Relaxed structures: Im-3m Ta(110) on R3m BaTiO3(11-20)

6 cells of Ta(110) on 2 of BaTiO3(11-20), with [1-1-1] along [1-102]; the film is strained by −0.6% and −0.9% in the plane and +0.9% along its normal. The learned potential PET-MAD placed the film on the substrate, for up to three pairs of terminations. DFT then relaxed up to 6 Å on each side of the interface, with the rest of the substrate held and the rest of the film rigid, and the same atoms of each slab alone.

The strained slab of Im-3m Ta(110) alone (Ta30), relaxed in r2SCAN+rVV10:
30
Lattice="0.0153 5.6645 0 -8.0031 0 0 0 0 22.4" pbc="T T F"
Ta -5.508 0.33 6.626
Ta -0.169 1.274 6.625
Ta -2.834 2.218 6.625
Ta -5.499 3.163 6.626
Ta -0.161 4.106 6.626
Ta -2.826 5.05 6.626
Ta -1.505 0.33 8.871
Ta -4.17 1.274 8.871
Ta -6.836 2.218 8.871
Ta -1.498 3.162 8.871
Ta -4.163 4.106 8.871
Ta -6.828 5.05 8.871
Ta -5.506 0.329 11.202
Ta -0.168 1.274 11.202
Ta -2.834 2.217 11.202
Ta -5.499 3.162 11.202
Ta -0.161 4.106 11.202
Ta -2.826 5.05 11.202
Ta -1.505 0.33 13.581
Ta -4.17 1.274 13.581
Ta -6.836 2.218 13.581
Ta -1.498 3.162 13.581
Ta -4.163 4.106 13.581
Ta -6.828 5.05 13.581
Ta -5.507 0.327 15.808
Ta -0.169 1.271 15.808
Ta -2.834 2.215 15.808
Ta -5.5 3.159 15.808
Ta -0.162 4.103 15.808
Ta -2.827 5.047 15.808
